Relaxed crystal structures

NbVO4F2 (P63/mmc), relaxed in r2SCAN+rVV10:
{"group": "P6_3/mmc", "cell": {"a": 6.286, "c": 7.682}, "sites": [["Nb", "2b", 0, 0, 0.25], ["V", "2c", "1/3", "2/3", 0.25], ["O", "2a", 0, 0, 0], ["O", "6h", 0.174, 0.348, 0.25], ["F", "4f", "1/3", "2/3", 0.0158]]}

NbVO4F2 (P1), relaxed in r2SCAN+rVV10:
{"group": "P1", "cell": {"a": 5.369, "b": 5.363, "c": 5.31, "alpha": 57.1, "beta": 57.92, "gamma": 56.86}, "sites": [["Nb", "1a", 0, 0, 0], ["V", "1a", 0.5079, 0.4463, 0.4907], ["F", "1a", 0.9029, 0.6079, 0.247], ["F", "1a", 0.3111, 0.8064, 0.6541], ["O", "1a", 0.6976, 0.2349, 0.8288], ["O", "1a", 0.2004, 0.3215, 0.7432], ["O", "1a", 0.7798, 0.124, 0.3606], ["O", "1a", 0.396, 0.7154, 0.1752]]}

NbVO4F2 (P21/c), relaxed in r2SCAN+rVV10:
{"group": "P2_1/n", "cell": {"a": 5.586, "b": 10.448, "c": 8.315, "beta": 89.5}, "sites": [["Nb", "4e", 0.3647, 0.3573, 0.2688], ["V", "4e", 0.8762, 0.1494, 0.2055], ["O", "4e", 0.1027, 0.233, 0.2944], ["O", "4e", 0.9272, 0.1567, 0.0057], ["O", "4e", 0.6077, 0.2245, 0.2403], ["O", "4e", 0.8846, 0.9909, 0.2583], ["F", "4e", 0.1533, 0.4923, 0.3232], ["F", "4e", 0.2948, 0.365, 0.0478]]}

NbVO4F2 (P-1), relaxed in r2SCAN+rVV10:
{"group": "P-1", "cell": {"a": 5.299, "b": 5.328, "c": 7.159, "alpha": 100.67, "beta": 99.63, "gamma": 87.69}, "sites": [["V", "2i", 0.9138, 0.1882, 0.2189], ["Nb", "2i", 0.3821, 0.6611, 0.1913], ["O", "2i", 0.911, 0.2437, 0.4398], ["O", "2i", 0.1615, 0.4127, 0.2008], ["O", "2i", 0.1388, 0.9213, 0.1675], ["O", "2i", 0.6615, 0.3944, 0.108], ["F", "2i", 0.5588, 0.7282, 0.4427], ["F", "2i", 0.6558, 0.9243, 0.1542]]}

NbVO4F2 (Pna21), relaxed in r2SCAN+rVV10:
{"group": "Pna2_1", "cell": {"a": 10.629, "b": 7.484, "c": 5.12}, "sites": [["Nb", "4a", 0.852, 0.0039, 0], ["V", "4a", 0.8921, 0.5266, 0.024], ["F", "4a", 0.0223, 0.0497, 0.169], ["F", "4a", 0.873, 0.2537, 0.8838], ["O", "4a", 0.7228, 0.9583, 0.7592], ["O", "4a", 0.7599, 0.0454, 0.278], ["O", "4a", 0.5202, 0.0371, 0.1889], ["O", "4a", 0.8898, 0.7488, 0.0751]]}

NbVO4F2 (P-1), relaxed in r2SCAN+rVV10:
{"group": "P-1", "cell": {"a": 5.319, "b": 10.723, "c": 6.963, "alpha": 101.13, "beta": 100.9, "gamma": 90.36}, "sites": [["Nb", "2i", 0.1872, 0.9882, 0.1989], ["Nb", "2i", 0.6792, 0.6852, 0.2031], ["V", "2i", 0.6887, 0.2349, 0.2037], ["V", "2i", 0.1782, 0.4493, 0.2179], ["F", "2i", 0.2415, -0.0195, 0.4679], ["F", "2i", 0.7356, 0.7717, 0.4702], ["F", "2i", 0.415, 0.8345, 0.1548], ["F", "2i", 0.9199, 0.8356, 0.1803], ["O", "2i", 0.7437, 0.2728, 0.4358], ["O", "2i", 0.2405, 0.4583, 0.4483], ["O", "2i", 0.896, 0.0825, 0.1172], ["O", "2i", 0.4072, 0.3284, 0.1071], ["O", "2i", 0.9275, 0.5713, 0.1741], ["O", "2i", 0.4348, 0.0954, 0.1854], ["O", "2i", 0.9192, 0.328, 0.1382], ["O", "2i", 0.4126, 0.5782, 0.1957]]}

NbVO4F2 (P-1), no spin, relaxed in r2SCAN+rVV10:
{"group": "P-1", "cell": {"a": 5.315, "b": 10.729, "c": 8.001, "alpha": 59.4, "beta": 99.47, "gamma": 90.3}, "sites": [["Nb", "2i", 0.1866, 0.8892, 0.1944], ["Nb", "2i", 0.6813, 0.5829, 0.2021], ["V", "2i", 0.6888, 0.1343, 0.2033], ["V", "2i", 0.1826, 0.339, 0.2209], ["F", "2i", 0.235, 0.7476, 0.4615], ["F", "2i", 0.7383, 0.5318, 0.4666], ["F", "2i", 0.4145, 0.7564, 0.1533], ["F", "2i", 0.9171, 0.746, 0.1773], ["O", "2i", 0.7391, 0.056, 0.4337], ["O", "2i", 0.2442, 0.2319, 0.4487], ["O", "2i", 0.8942, 0.0234, 0.1166], ["O", "2i", 0.4065, 0.2746, 0.1072], ["O", "2i", 0.9295, 0.4823, 0.1757], ["O", "2i", 0.4327, 0.0026, 0.1865], ["O", "2i", 0.9204, 0.2579, 0.1402], ["O", "2i", 0.4145, 0.479, 0.195]]}

NbVO4F2 (P21), relaxed in r2SCAN+rVV10:
{"group": "P2_1", "cell": {"a": 7.772, "b": 5.051, "c": 10.6, "beta": 90.95}, "sites": [["Nb", "2a", -0.0085, 0.0086, 0.8469], ["Nb", "2a", 0.4907, 0, 0.8465], ["V", "2a", 0.9579, 0.0101, 0.3974], ["V", "2a", 0.4555, -0.0229, 0.3943], ["F", "2a", 0.0472, 0.1938, 0.0205], ["F", "2a", 0.4544, 0.1908, 0.0193], ["F", "2a", 0.2435, 0.8878, 0.8699], ["F", "2a", 0.7436, 0.0937, 0.8864], ["O", "2a", 0.9583, 0.7818, 0.7213], ["O", "2a", 0.5382, 0.7747, 0.7234], ["O", "2a", 0.0413, 0.3017, 0.764], ["O", "2a", 0.4531, 0.2948, 0.761], ["O", "2a", 0.0453, 0.1955, 0.523], ["O", "2a", 0.4518, 0.1887, 0.5211], ["O", "2a", 0.2589, 0.8936, 0.3724], ["O", "2a", 0.7597, 0.0918, 0.3922]]}

NbVO4F2 (Pmn21), no spin, relaxed in r2SCAN+rVV10:
{"group": "Pmn2_1", "cell": {"a": 7.389, "b": 10.643, "c": 5.232}, "sites": [["Nb", "4b", 0.2469, 0.1193, 0], ["V", "4b", 0.2479, 0.636, 0.0018], ["O", "2a", 0, 0.1556, 0.0874], ["O", "2a", 0, 0.8568, 0.4323], ["O", "4b", 0.2053, 0.9751, 0.8097], ["O", "4b", 0.2112, 0.7121, 0.7406], ["O", "4b", 0.2127, 0.2456, 0.7067], ["F", "2a", 0, 0.3993, 0.4506], ["F", "2a", 0, 0.6202, 0.1069], ["F", "4b", 0.2169, 0.4757, 0.855]]}

NbVO4F2 (P31), relaxed in r2SCAN+rVV10:
{"group": "P3_1", "cell": {"a": 5.13, "c": 13.168}, "sites": [["Nb", "3a", 0.3138, 0.9474, 0], ["V", "3a", 0.6967, 0.7194, 0.1662], ["F", "3a", 0.4127, 0.3278, 0.075], ["F", "3a", 0.7388, 0.4001, 0.2411], ["O", "3a", -0.0033, 0.722, 0.0836], ["O", "3a", 0.6175, 0.9201, 0.0782], ["O", "3a", 0.9236, -0.0136, 0.2451], ["O", "3a", 0.3518, 0.584, 0.2371]]}

NbVO4F2 (P1), relaxed in r2SCAN+rVV10:
{"group": "P1", "cell": {"a": 5.31, "b": 5.314, "c": 12.63, "alpha": 88.42, "beta": 91.51, "gamma": 122.05}, "sites": [["Nb", "1a", 0.965, 0.965, 0.003], ["V", "1a", 0.3363, 0.7153, 0.168], ["Nb", "1a", 0.7066, 0.3541, 0.3265], ["V", "1a", 0.947, 0.9685, 0.4872], ["Nb", "1a", 0.3179, 0.7036, 0.6594], ["V", "1a", 0.6935, 0.3278, 0.8341], ["F", "1a", 0.1944, 0.3943, 0.0479], ["O", "1a", 0.7055, 0.8392, 0.114], ["O", "1a", 0.2672, 0.9222, 0.0808], ["O", "1a", 0.4572, 0.9293, 0.2753], ["O", "1a", 0.952, 0.4695, 0.2097], ["F", "1a", 0.3948, 0.3995, 0.2418], ["O", "1a", 0.8656, 0.7571, 0.3769], ["F", "1a", 0.3914, 0.2167, 0.4407], ["O", "1a", 0.9312, 0.2717, 0.4164], ["F", "1a", 0.1292, 0.2766, 0.6055], ["O", "1a", 0.6148, 0.8122, 0.543], ["O", "1a", 0.0802, 0.7732, 0.5683], ["O", "1a", 0.5045, 0.0636, 0.7227], ["O", "1a", 0.0271, 0.5082, 0.7749], ["F", "1a", 0.5786, 0.5906, 0.7413], ["O", "1a", 0.7813, 0.6101, 0.9325], ["F", "1a", 0.263, 0.1516, 0.8797], ["O", "1a", 0.7263, 0.0947, 0.9158]]}

NbVO4F2 (P1), relaxed in r2SCAN+rVV10:
{"group": "P1", "cell": {"a": 5.187, "b": 5.139, "c": 13.251, "alpha": 90.56, "beta": 89.49, "gamma": 120.86}, "sites": [["V", "1a", 0.017, 0.983, 0.983], ["Nb", "1a", 0.3046, 0.6778, 0.1664], ["V", "1a", 0.6841, 0.3305, 0.3352], ["Nb", "1a", -0.0152, 0.9536, 0.4816], ["Nb", "1a", 0.2792, 0.6695, 0.6754], ["V", "1a", 0.6665, 0.2977, 0.8419], ["F", "1a", 0.0246, 0.2829, 0.076], ["F", "1a", 0.6217, 0.7074, 0.0734], ["O", "1a", 0.2106, 0.8933, 0.0673], ["O", "1a", 0.5516, -0.0089, 0.2452], ["O", "1a", -0.0535, 0.5591, 0.2428], ["F", "1a", 0.3594, 0.376, 0.2377], ["O", "1a", 0.6854, 0.6346, 0.4038], ["O", "1a", 0.3043, 0.0608, 0.4025], ["O", "1a", 0.8919, 0.2582, 0.4093], ["F", "1a", 0.2342, 0.3228, 0.5766], ["F", "1a", 0.6406, 0.9245, 0.5791], ["O", "1a", 0.0413, 0.7194, 0.5781], ["O", "1a", 0.3824, -0.0019, 0.7543], ["O", "1a", -0.0413, 0.3792, 0.7544], ["F", "1a", 0.568, 0.5799, 0.7387], ["O", "1a", 0.8639, 0.6603, 0.9064], ["O", "1a", 0.2914, 0.2337, 0.9116], ["O", "1a", 0.713, 0.0827, 0.9186]]}

NbVO4F2 (P1), relaxed in r2SCAN+rVV10:
{"group": "P1", "cell": {"a": 5.11, "b": 5.106, "c": 39.538, "alpha": 90.03, "beta": 90.03, "gamma": 119.95}, "sites": [["V", "1a", 0.314, 0.947, 0], ["V", "1a", 0.708, 0.7119, 0.0527], ["V", "1a", 0.0648, 0.3557, 0.1056], ["V", "1a", 0.3017, 0.9754, 0.1583], ["V", "1a", 0.6569, 0.6824, 0.2115], ["V", "1a", 0.0389, 0.2999, 0.2641], ["V", "1a", 0.3333, 0.9488, 0.3173], ["V", "1a", 0.7179, 0.7144, 0.3698], ["V", "1a", 0.0697, 0.3671, 0.4225], ["Nb", "1a", 0.3026, 0.9705, 0.4782], ["Nb", "1a", 0.6584, 0.6911, 0.5369], ["Nb", "1a", 0.0414, 0.3063, 0.5948], ["Nb", "1a", 0.3281, 0.9508, 0.6532], ["Nb", "1a", 0.7127, 0.7181, 0.7111], ["Nb", "1a", 0.0694, 0.3615, 0.7696], ["Nb", "1a", 0.3021, 0.9788, 0.8274], ["Nb", "1a", 0.659, 0.6893, 0.8859], ["Nb", "1a", 0.0371, 0.3078, 0.9443], ["F", "1a", 0.4526, 0.3201, 0.0265], ["O", "1a", 1.0346, 0.7395, 0.0268], ["O", "1a", 0.6174, 0.9051, 0.0261], ["F", "1a", 0.7639, 0.403, 0.0796], ["O", "1a", 0.9119, 0.9763, 0.081], ["O", "1a", 0.335, 0.5518, 0.0776], ["F", "1a", 0.6851, 0.0986, 0.1324], ["O", "1a", 0.257, 0.2558, 0.1328], ["O", "1a", 0.1117, 0.6827, 0.1313], ["F", "1a", 0.6044, 0.3272, 0.1851], ["O", "1a", 0.0337, 0.9011, 0.1864], ["O", "1a", 0.4597, 0.753, 0.1835], ["F", "1a", 0.9135, 0.5565, 0.238], ["O", "1a", 0.7577, -0.0254, 0.2384], ["O", "1a", 0.3311, 0.4007, 0.2374], ["F", "1a", 0.6839, 0.249, 0.2907], ["O", "1a", 0.1097, 0.1036, 0.2924], ["O", "1a", 0.2582, 0.6785, 0.2895], ["F", "1a", 0.4556, 0.3324, 0.3433], ["O", "1a", 1.0419, 0.7576, 0.3447], ["O", "1a", 0.6159, 0.9056, 0.3429], ["F", "1a", 0.7519, 0.3993, 0.3962], ["O", "1a", 0.909, 0.9811, 0.3982], ["O", "1a", 0.3341, 0.5637, 0.3947], ["F", "1a", 0.6802, 0.079, 0.4514], ["O", "1a", 0.2659, 0.2746, 0.4501], ["O", "1a", 0.0723, 0.662, 0.4484], ["F", "1a", 0.6262, 0.3281, 0.5077], ["O", "1a", 0.0123, 0.9333, 0.5091], ["O", "1a", 0.4, 0.7162, 0.5063], ["F", "1a", 0.9534, 0.6032, 0.566], ["O", "1a", 0.7213, -0.0039, 0.5666], ["O", "1a", 0.3467, 0.3706, 0.5654], ["F", "1a", 0.684, 0.2865, 0.6242], ["O", "1a", 0.074, 0.0576, 0.6259], ["O", "1a", 0.2936, 0.6674, 0.6225], ["F", "1a", 0.4137, 0.3346, 0.6824], ["O", "1a", 1.0233, 0.7104, 0.6831], ["O", "1a", 0.647, 0.9588, 0.6816], ["F", "1a", 0.7326, 0.3815, 0.7405], ["O", "1a", 0.9609, 1.0002, 0.7422], ["O", "1a", 0.3517, 0.6104, 0.7389], ["F", "1a", 0.6864, 0.0641, 0.7988], ["O", "1a", 0.3109, 0.298, 0.7995], ["O", "1a", 0.0609, 0.6723, 0.798], ["F", "1a", 0.6407, 0.3354, 0.8572], ["O", "1a", 0.0225, 0.9454, 0.8586], ["O", "1a", 0.4131, 0.7274, 0.8552], ["F", "1a", 0.96, 0.6081, 0.9152], ["O", "1a", 0.7324, -0.0005, 0.9159], ["O", "1a", 0.3504, 0.3827, 0.9147], ["F", "1a", 0.6876, 0.2715, 0.9726], ["O", "1a", 0.102, 0.0748, 0.9748], ["O", "1a", 0.2872, 0.6871, 0.9717]]}

NbVO4F2 (P3221), relaxed in r2SCAN+rVV10:
{"group": "P3_221", "cell": {"a": 5.136, "c": 26.334}, "sites": [["Nb", "6c", 0.0204, 0.3736, 0.2108], ["V", "6c", 0.0119, 0.3827, 0.7058], ["O", "6c", 0.0569, 0.6475, 0.0005], ["O", "6c", 0.0689, 0.6742, 0.5005], ["O", "6c", 0.2443, 0.6363, 0.7484], ["O", "6c", 0.2474, 0.6721, 0.2563], ["F", "3a", 0.7769, 0, "2/3"], ["F", "3b", 0.7187, 0, "1/6"], ["F", "6c", 0.0089, 0.9482, 0.585]]}

NbVO4F2 (P3), relaxed in r2SCAN+rVV10:
{"group": "P3", "cell": {"a": 5.078, "c": 13.327}, "sites": [["V", "1a", 0, 0, 0.023], ["V", "1b", "1/3", "2/3", 0.1648], ["Nb", "1c", "2/3", "1/3", 0.3128], ["V", "1a", 0, 0, 0.5147], ["Nb", "1b", "1/3", "2/3", 0.665], ["Nb", "1c", "2/3", "1/3", 0.8204], ["O", "3d", 0.0816, 0.3315, 0.0789], ["O", "3d", 0.5915, 0.9882, 0.2388], ["F", "3d", 0.742, 0.675, 0.4078], ["O", "3d", 0.2624, 0.3232, 0.5713], ["O", "3d", 0.3795, -0.0002, 0.7453], ["F", "3d", 0.929, 0.6729, 0.9165]]}

NbVO4F2 (P21/c), relaxed in r2SCAN:
{"group": "P2_1/n", "cell": {"a": 5.585, "b": 10.708, "c": 8.437, "beta": 89.45}, "sites": [["Nb", "4e", 0.3871, 0.3621, 0.233], ["V", "4e", 0.8794, 0.1559, 0.1654], ["O", "4e", 0.1443, 0.228, 0.1995], ["O", "4e", 0.8346, 0.157, -0.0333], ["O", "4e", 0.649, 0.2359, 0.2522], ["O", "4e", 0.8989, 1.0015, 0.2236], ["F", "4e", 0.1338, 0.4765, 0.2154], ["F", "4e", 0.4562, 0.3639, 0.0142]]}

NbVO4F2 (P21/c), relaxed in r2SCAN+rVV10:
{"group": "P2_1/c", "cell": {"a": 13.27, "b": 5.083, "c": 12.721, "beta": 109.09}, "sites": [["Nb", "4e", 0.0728, 0.2483, 0.1722], ["Nb", "4e", 0.3066, 0.2034, 0.93], ["V", "4e", 0.2103, 0.7422, 0.0868], ["V", "4e", 0.4654, 0.7434, 0.3285], ["O", "4e", 0.1191, 0.05, 0.5801], ["O", "4e", 0.1392, 0.5688, 0.6564], ["O", "4e", 0.1853, 0.1557, 0.8068], ["O", "4e", 0.2617, 0.022, 0.0337], ["O", "4e", 0.314, 0.6533, 0.1856], ["O", "4e", 0.3932, 0.553, 0.4023], ["O", "4e", 0.4362, 0.1475, 0.5635], ["O", "4e", 0.4801, 0.5054, 0.7196], ["F", "4e", 0.0117, 0.0483, 0.2876], ["F", "4e", 0.0655, 0.6505, 0.4322], ["F", "4e", 0.2401, 0.5484, 0.9648], ["F", "4e", 0.3637, 0.0347, 0.3403]]}
